Relaxed crystal structures

CaO (Pm-3m), relaxed in PBE0:
{"group": "Pm-3m", "cell": {"a": 2.906}, "sites": [["Ca", "1a", 0, 0, 0], ["O", "1b", 0.5, 0.5, 0.5]]}

CdO (Pm-3m), relaxed in PBE0:
{"group": "Pm-3m", "cell": {"a": 2.885}, "sites": [["Cd", "1a", 0, 0, 0], ["O", "1b", 0.5, 0.5, 0.5]]}

TlI (Pm-3m), relaxed in PBE0:
{"group": "Pm-3m", "cell": {"a": 4.257}, "sites": [["Tl", "1a", 0, 0, 0], ["I", "1b", 0.5, 0.5, 0.5]]}

BaS (Pm-3m), relaxed in PBE0:
{"group": "Pm-3m", "cell": {"a": 3.822}, "sites": [["Ba", "1a", 0, 0, 0], ["S", "1b", 0.5, 0.5, 0.5]]}

CaTe (Pm-3m), relaxed in PBE0:
{"group": "Pm-3m", "cell": {"a": 3.918}, "sites": [["Ca", "1a", 0, 0, 0], ["Te", "1b", 0.5, 0.5, 0.5]]}

CaTe (Fm-3m), relaxed in PBE0:
{"group": "Fm-3m", "cell": {"a": 6.382}, "sites": [["Ca", "4a", 0, 0, 0], ["Te", "4b", 0.5, 0.5, 0.5]]}

SrS (Pm-3m), relaxed in PBE0:
{"group": "Pm-3m", "cell": {"a": 3.645}, "sites": [["Sr", "1a", 0, 0, 0], ["S", "1b", 0.5, 0.5, 0.5]]}

TlCl (Pm-3m), relaxed in PBE0:
{"group": "Pm-3m", "cell": {"a": 3.876}, "sites": [["Tl", "1a", 0, 0, 0], ["Cl", "1b", 0.5, 0.5, 0.5]]}

SrO (Pm-3m), relaxed in PBE0:
{"group": "Pm-3m", "cell": {"a": 3.1}, "sites": [["Sr", "1a", 0, 0, 0], ["O", "1b", 0.5, 0.5, 0.5]]}

MgO (Pm-3m), relaxed in PBE0:
{"group": "Pm-3m", "cell": {"a": 2.62}, "sites": [["Mg", "1a", 0, 0, 0], ["O", "1b", 0.5, 0.5, 0.5]]}

AgF (Pm-3m), relaxed in PBE0:
{"group": "Pm-3m", "cell": {"a": 3.01}, "sites": [["Ag", "1a", 0, 0, 0], ["F", "1b", 0.5, 0.5, 0.5]]}

CsCl (Pm-3m), relaxed in PBE0:
{"group": "Pm-3m", "cell": {"a": 4.169}, "sites": [["Cs", "1a", 0, 0, 0], ["Cl", "1b", 0.5, 0.5, 0.5]]}
